Relaxed surfaces of SrNi4B (Pnma)

Miller indices refer to the conventional cell with roughly a = 5.6 Å, b = 5.2 Å, c = 10.9 Å. A slab's termination, or an adsorbate's site, needn't be the most stable one. Unless it was free, the lattice is the bulk crystal's, which may come from another functional.

A (001) slab (4 B, 16 Ni and 4 Sr atoms), relaxed in r2SCAN with the first 8 atoms held:
24
Lattice="5.1634 0 0 0 5.5563 0 0 0 25.5368" pbc="T T F"
B 3.873 2.252 11.117
Ni 3.873 0.333 11.228
Ni 2.649 3.775 11.468
Ni 5.096 3.775 11.468
Sr 1.291 1.098 12.381
Ni 3.873 2.251 13.156
Ni 3.873 5.029 13.461
Sr 1.291 3.876 14.237
Ni 1.291 0.811 7.945
Ni 1.291 3.21 8.216
Sr 3.873 4.534 8.456
Ni 0.031 1.787 9.716
Ni 2.551 1.787 9.716
Ni 1.291 5.211 9.924
B 1.291 3.295 10.118
Ni 2.661 0.996 15.188
Ni 5.084 0.996 15.188
Ni 3.873 3.057 15.468
B 3.873 5.003 15.463
B 1.291 0.498 16.563
Ni 1.291 2.458 16.624
Ni 0.06 4.556 16.85
Ni 2.522 4.556 16.85
Sr 3.873 1.582 17.993

A (001) slab (8 B, 32 Ni and 8 Sr atoms), relaxed in r2SCAN with the first 18 atoms held:
48
Lattice="7.585 0 0 0.5553 7.5647 0 0 0 26.3123" pbc="T T F"
Ni 6.95 1.172 11.228
Ni 3.435 4.954 11.228
Ni 4.569 0.63 11.468
Ni 2.72 2.619 11.468
Ni 1.054 4.412 11.468
Ni 6.79 6.402 11.468
Sr 5.753 3.584 12.381
Sr 2.238 7.366 12.381
Ni 0.77 2.478 13.156
Ni 4.84 6.26 13.156
Ni 6.32 0.587 13.461
Ni 2.805 4.369 13.461
Sr 3.718 1.693 14.237
Sr 7.788 5.475 14.237
Ni 0.685 0.728 15.149
Ni 6.604 2.521 15.149
Ni 4.755 4.51 15.149
Ni 3.089 6.303 15.149
Ni 1.828 6.985 7.97
Ni 2.993 1.019 8.148
Ni 7.542 5.246 8.28
Sr 5.89 0.347 8.494
Sr 2.534 3.957 8.494
Ni 1.296 1.19 9.739
Ni 7.123 3.155 9.712
Ni 5.426 4.981 9.712
Ni 3.594 6.879 9.739
B 3.312 1.315 10.043
Ni 4.742 2.644 9.978
Ni 1.185 6.387 10.026
B 7.338 5.056 10.143
B 0.762 2.492 11.146
B 4.854 6.251 11.146
B 6.305 0.575 15.461
Ni 1.377 3.015 15.454
B 2.793 4.355 15.461
Ni 5.42 6.826 15.454
B 5.312 3.175 16.473
B 1.796 6.955 16.529
Ni 2.681 0.729 16.576
Ni 6.74 4.501 16.791
Ni 1.536 5.039 16.831
Ni 7.45 6.836 16.831
Ni 5.07 1.221 16.89
Ni 3.346 3.076 16.89
Sr 0.408 1.968 18.039
Sr 4.306 5.936 18.039
Ni 5.253 3.119 18.335

A (011) slab (12 B, 48 Ni and 12 Sr atoms), relaxed in r2SCAN:
72
Lattice="5.5563 0 0 0 12.0722 0 0 0 28.6078" pbc="T T F"
Sr 3.908 4.947 7.581
Sr 4.427 10.983 7.581
Ni 3.836 1.962 8.091
Ni 4.499 7.999 8.091
Ni 0.369 1.114 8.842
B 2.291 1.061 8.783
B 0.488 7.097 8.783
Ni 2.409 7.151 8.842
Ni 0.94 5.238 9.329
Ni 1.838 11.274 9.329
Ni 2.018 2.953 9.399
Ni 0.76 8.989 9.399
Ni 5.142 3.212 9.652
Ni 3.192 9.249 9.652
Ni 3.825 0.735 10.028
Ni 4.51 6.771 10.028
Ni 3.072 4.846 10.397
Ni 5.263 10.882 10.397
B 4.996 4.956 10.598
B 3.339 10.992 10.598
Sr 1.101 1.051 11.599
Ni 1.002 4.159 11.55
Sr 1.678 7.087 11.599
Ni 1.776 10.195 11.55
Sr 3.867 2.765 12.311
Sr 4.467 8.801 12.311
Ni 4.527 5.696 12.416
Ni 3.807 11.732 12.416
B 0.521 4.873 13.367
B 2.257 10.909 13.367
Ni 2.438 4.937 13.483
Ni 0.341 10.973 13.483
Ni 0.985 2.996 13.983
Ni 1.793 9.032 13.983
Ni 2.256 0.667 14.249
Ni 0.523 6.703 14.249
Ni 5.034 0.953 14.359
Ni 3.301 6.989 14.359
Ni 4.571 4.659 14.625
Ni 3.763 10.695 14.625
Ni 3.119 2.718 15.125
Ni 5.216 8.755 15.125
B 5.036 2.783 15.241
B 3.299 8.819 15.241
Ni 1.029 1.96 16.192
Ni 1.749 7.996 16.192
Sr 1.689 4.891 16.297
Sr 1.089 10.927 16.297
Sr 3.879 0.569 17.009
Sr 4.456 6.605 17.009
Ni 4.555 3.496 17.058
Ni 3.78 9.532 17.058
B 0.56 2.699 18.01
B 2.218 8.735 18.01
Ni 2.484 2.809 18.21
Ni 0.294 8.846 18.21
Ni 1.046 0.884 18.58
Ni 1.732 6.92 18.58
Ni 0.414 4.443 18.956
Ni 2.364 10.479 18.956
Ni 3.539 4.702 19.209
Ni 4.796 10.739 19.209
Ni 4.616 2.417 19.279
Ni 3.719 8.453 19.279
Ni 3.147 0.505 19.766
B 5.069 0.558 19.825
Ni 5.187 6.541 19.766
B 3.266 6.594 19.825
Ni 1.721 5.693 20.517
Ni 1.058 11.729 20.517
Sr 1.649 2.708 21.027
Sr 1.129 8.744 21.027
